Relaxed structures: Nb3TiC2Sn2

In Nb3TiC2Sn2, one Sn atom in 8 (next to 6 Nb and 6 Sn) was replaced by Al or As. All runs used one cell of 32 atoms, in which the atoms and the lattice relaxed.

Nb3TiC2Sn2 (P3m1), relaxed in HSEsol:
{"group": "P3m1", "cell": {"a": 3.212, "c": 13.55}, "sites": [["C", "1c", "2/3", "1/3", 0.418], ["C", "1c", "2/3", "1/3", 0.9228], ["Nb", "1a", 0, 0, 0.3346], ["Nb", "1b", "1/3", "2/3", 0.5016], ["Nb", "1b", "1/3", "2/3", 0.8386], ["Sn", "1a", 0, 0, 0.67], ["Sn", "1b", "1/3", "2/3", 0.1654], ["Ti", "1a", 0, 0, 0.9986]]}

Al substituting for Sn (next to 6 Nb and 6 Sn) in Nb3TiC2Sn2 (P3m1), 1 in 8, relaxed in r2SCAN:
{"group": "P3m1", "cell": {"a": 6.401, "c": 13.914}, "sites": [["Al", "1b", "1/3", "2/3", 0.3306], ["C", "1c", "2/3", "1/3", 0.0775], ["C", "1c", "2/3", "1/3", 0.5808], ["C", "3d", 0.1668, 0.3337, 0.077], ["C", "3d", 0.167, 0.3339, 0.5814], ["Nb", "1a", 0, 0, 0.164], ["Nb", "1a", 0, 0, 0.4983], ["Nb", "1b", "1/3", "2/3", 0.6655], ["Nb", "3d", 0.0017, 0.5008, 0.4963], ["Nb", "3d", 0.0019, 0.5009, 0.1658], ["Nb", "3d", 0.3343, 0.1672, 0.6654], ["Sn", "1a", 0, 0, 0.8344], ["Sn", "3d", 0.3322, 0.1661, 0.3307], ["Sn", "3d", 0.5002, 0.0004, 0.8343], ["Ti", "1b", "1/3", "2/3", 0.9995], ["Ti", "3d", 0.3343, 0.1672, 0.9994]]}

Al substituting for Sn (next to 6 Nb and 6 Sn) in Nb3TiC2Sn2 (P3m1), 1 in 8, relaxed in PBEsol:
{"group": "P3m1", "cell": {"a": 6.35, "c": 13.837}, "sites": [["Al", "1b", "1/3", "2/3", 0.3305], ["C", "1c", "2/3", "1/3", 0.0775], ["C", "1c", "2/3", "1/3", 0.581], ["C", "3d", 0.1668, 0.3337, 0.0771], ["C", "3d", 0.1669, 0.3338, 0.5815], ["Nb", "1a", 0, 0, 0.164], ["Nb", "1a", 0, 0, 0.4979], ["Nb", "1b", "1/3", "2/3", 0.6657], ["Nb", "3d", 0.0013, 0.5007, 0.4964], ["Nb", "3d", 0.0016, 0.5008, 0.1654], ["Nb", "3d", 0.3342, 0.1671, 0.6657], ["Sn", "1a", 0, 0, 0.8347], ["Sn", "3d", 0.3326, 0.1663, 0.3305], ["Sn", "3d", 0.5001, 0.0003, 0.8346], ["Ti", "1b", "1/3", "2/3", 0.9993], ["Ti", "3d", 0.3342, 0.1671, 0.9992]]}

Al substituting for Sn (next to 6 Nb and 6 Sn) in Nb3TiC2Sn2 (P3m1), 1 in 8, relaxed in r2SCAN+SOC:
{"group": "P3m1", "cell": {"a": 6.402, "c": 13.908}, "sites": [["Al", "1b", "1/3", "2/3", 0.3306], ["C", "1c", "2/3", "1/3", 0.0775], ["C", "1c", "2/3", "1/3", 0.5808], ["C", "3d", 0.1668, 0.3337, 0.077], ["C", "3d", 0.167, 0.3339, 0.5814], ["Nb", "1a", 0, 0, 0.164], ["Nb", "1a", 0, 0, 0.4982], ["Nb", "1b", "1/3", "2/3", 0.6655], ["Nb", "3d", 0.0017, 0.5008, 0.4963], ["Nb", "3d", 0.0019, 0.5009, 0.1658], ["Nb", "3d", 0.3343, 0.1671, 0.6655], ["Sn", "1a", 0, 0, 0.8343], ["Sn", "3d", 0.3322, 0.1661, 0.3307], ["Sn", "3d", 0.5002, 0.0004, 0.8343], ["Ti", "1b", "1/3", "2/3", 0.9994], ["Ti", "3d", 0.3343, 0.1672, 0.9994]]}

Al substituting for Sn (next to 6 Nb and 6 Sn) in Nb3TiC2Sn2 (P3m1), 1 in 8, relaxed in HSE06:
{"group": "P3m1", "cell": {"a": 6.376, "c": 13.825}, "sites": [["Al", "1b", "1/3", "2/3", 0.3307], ["C", "1c", "2/3", "1/3", 0.0773], ["C", "1c", "2/3", "1/3", 0.5808], ["C", "3d", 0.1669, 0.3337, 0.0769], ["C", "3d", 0.167, 0.3339, 0.5813], ["Nb", "1a", 0, 0, 0.1639], ["Nb", "1a", 0, 0, 0.4987], ["Nb", "1b", "1/3", "2/3", 0.6649], ["Nb", "3d", 0.0014, 0.5007, 0.4971], ["Nb", "3d", 0.0016, 0.5008, 0.1654], ["Nb", "3d", 0.3342, 0.1671, 0.6647], ["Sn", "1a", 0, 0, 0.8341], ["Sn", "3d", 0.3324, 0.1662, 0.3308], ["Sn", "3d", 0.5002, 0.0004, 0.834], ["Ti", "1b", "1/3", "2/3", 0.0001], ["Ti", "3d", 0.3342, 0.1671, 0.0001]]}

Al substituting for Sn (next to 6 Nb and 6 Sn) in Nb3TiC2Sn2 (P3m1), 1 in 8, relaxed in HSEsol:
{"group": "P3m1", "cell": {"a": 6.332, "c": 13.741}, "sites": [["Al", "1b", "1/3", "2/3", 0.3306], ["C", "1c", "2/3", "1/3", 0.0769], ["C", "1c", "2/3", "1/3", 0.581], ["C", "3d", 0.1669, 0.3337, 0.0766], ["C", "3d", 0.1669, 0.3339, 0.5814], ["Nb", "1a", 0, 0, 0.164], ["Nb", "1a", 0, 0, 0.4983], ["Nb", "1b", "1/3", "2/3", 0.6655], ["Nb", "3d", 0.0012, 0.5006, 0.4968], ["Nb", "3d", 0.0014, 0.5007, 0.1655], ["Nb", "3d", 0.3342, 0.1671, 0.6654], ["Sn", "1a", 0, 0, 0.8345], ["Sn", "3d", 0.3325, 0.1662, 0.3307], ["Sn", "3d", 0.5002, 0.0004, 0.8344], ["Ti", "1b", "1/3", "2/3", 0.9995], ["Ti", "3d", 0.3342, 0.1671, 0.9995]]}

As substituting for Sn (next to 6 Nb and 6 Sn) in Nb3TiC2Sn2 (P3m1), 1 in 8, relaxed in r2SCAN:
{"group": "P3m1", "cell": {"a": 6.509, "c": 13.504}, "sites": [["As", "1b", "1/3", "2/3", 0.3316], ["C", "1c", "2/3", "1/3", 0.0835], ["C", "1c", "2/3", "1/3", 0.5757], ["C", "3d", 0.1663, 0.3326, 0.5795], ["C", "3d", 0.1665, 0.333, 0.0798], ["Nb", "1a", 0, 0, 0.164], ["Nb", "1a", 0, 0, 0.4955], ["Nb", "1b", "1/3", "2/3", 0.6637], ["Nb", "3d", 0.0081, 0.5041, 0.1673], ["Nb", "3d", 0.0086, 0.5043, 0.4923], ["Nb", "3d", 0.3348, 0.1674, 0.6631], ["Sn", "1a", 0, 0, 0.8341], ["Sn", "3d", 0.3304, 0.1652, 0.33], ["Sn", "3d", 0.5, 0.0001, 0.8344], ["Ti", "1b", "1/3", "2/3", 0.0029], ["Ti", "3d", 0.3347, 0.1674, 0.0037]]}

As substituting for Sn (next to 6 Nb and 6 Sn) in Nb3TiC2Sn2 (P3m1), 1 in 8, relaxed in PBEsol:
{"group": "P3m1", "cell": {"a": 6.431, "c": 13.5}, "sites": [["As", "1b", "1/3", "2/3", 0.3308], ["C", "1c", "2/3", "1/3", 0.0828], ["C", "1c", "2/3", "1/3", 0.5759], ["C", "3d", 0.1665, 0.333, 0.5799], ["C", "3d", 0.1667, 0.3333, 0.0791], ["Nb", "1a", 0, 0, 0.1641], ["Nb", "1a", 0, 0, 0.4959], ["Nb", "1b", "1/3", "2/3", 0.6645], ["Nb", "3d", 0.0081, 0.504, 0.4927], ["Nb", "3d", 0.0081, 0.504, 0.1676], ["Nb", "3d", 0.335, 0.1675, 0.6637], ["Sn", "1a", 0, 0, 0.8344], ["Sn", "3d", 0.3301, 0.1651, 0.3302], ["Sn", "3d", 0.5001, 0.0002, 0.8347], ["Ti", "1b", "1/3", "2/3", 0.0016], ["Ti", "3d", 0.3347, 0.1674, 0.0026]]}

As substituting for Sn (next to 6 Nb and 6 Sn) in Nb3TiC2Sn2 (P3m1), 1 in 8, relaxed in r2SCAN+SOC:
{"group": "P3m1", "cell": {"a": 6.508, "c": 13.501}, "sites": [["As", "1b", "1/3", "2/3", 0.3315], ["C", "1c", "2/3", "1/3", 0.0835], ["C", "1c", "2/3", "1/3", 0.5757], ["C", "3d", 0.1663, 0.3326, 0.5795], ["C", "3d", 0.1665, 0.333, 0.0798], ["Nb", "1a", 0, 0, 0.164], ["Nb", "1a", 0, 0, 0.4955], ["Nb", "1b", "1/3", "2/3", 0.6638], ["Nb", "3d", 0.0082, 0.5041, 0.1674], ["Nb", "3d", 0.0085, 0.5043, 0.4923], ["Nb", "3d", 0.3348, 0.1674, 0.6631], ["Sn", "1a", 0, 0, 0.8341], ["Sn", "3d", 0.3304, 0.1652, 0.33], ["Sn", "3d", 0.5, 0.0001, 0.8344], ["Ti", "1b", "1/3", "2/3", 0.0028], ["Ti", "3d", 0.3347, 0.1674, 0.0036]]}

As substituting for Sn (next to 6 Nb and 6 Sn) in Nb3TiC2Sn2 (P3m1), 1 in 8, relaxed in HSE06:
{"group": "P3m1", "cell": {"a": 6.474, "c": 13.433}, "sites": [["As", "1b", "1/3", "2/3", 0.3318], ["C", "1c", "2/3", "1/3", 0.0835], ["C", "1c", "2/3", "1/3", 0.5758], ["C", "3d", 0.1664, 0.3327, 0.5792], ["C", "3d", 0.1666, 0.3331, 0.08], ["Nb", "1a", 0, 0, 0.1637], ["Nb", "1a", 0, 0, 0.4957], ["Nb", "1b", "1/3", "2/3", 0.6632], ["Nb", "3d", 0.0085, 0.5043, 0.1672], ["Nb", "3d", 0.0087, 0.5044, 0.4924], ["Nb", "3d", 0.3344, 0.1672, 0.6627], ["Sn", "1a", 0, 0, 0.8339], ["Sn", "3d", 0, 0.5, 0.8342], ["Sn", "3d", 0.3305, 0.1652, 0.33], ["Ti", "1b", "1/3", "2/3", 0.0036], ["Ti", "3d", 0.3345, 0.1673, 0.0044]]}

As substituting for Sn (next to 6 Nb and 6 Sn) in Nb3TiC2Sn2 (P3m1), 1 in 8, relaxed in HSEsol:
{"group": "P3m1", "cell": {"a": 6.434, "c": 13.334}, "sites": [["As", "1b", "1/3", "2/3", 0.3313], ["C", "1c", "2/3", "1/3", 0.0833], ["C", "1c", "2/3", "1/3", 0.5759], ["C", "3d", 0.1664, 0.3328, 0.5793], ["C", "3d", 0.1666, 0.3332, 0.0797], ["Nb", "1a", 0, 0, 0.1639], ["Nb", "1a", 0, 0, 0.4953], ["Nb", "1b", "1/3", "2/3", 0.6638], ["Nb", "3d", 0.0086, 0.5043, 0.1675], ["Nb", "3d", 0.0088, 0.5044, 0.492], ["Nb", "3d", 0.3343, 0.1672, 0.6633], ["Sn", "1a", 0, 0, 0.8343], ["Sn", "3d", 0, 0.5, 0.8346], ["Sn", "3d", 0.3304, 0.1652, 0.3299], ["Ti", "1b", "1/3", "2/3", 0.0031], ["Ti", "3d", 0.3346, 0.1673, 0.0039]]}
